Relaxed crystal structures

VRuSb (F-43m), relaxed in r2SCAN:
{"group": "F-43m", "cell": {"a": 6.007}, "sites": [["V", "4a", 0, 0, 0], ["Ru", "4c", 0.25, 0.25, 0.25], ["Sb", "4b", 0.5, 0.5, 0.5]]}
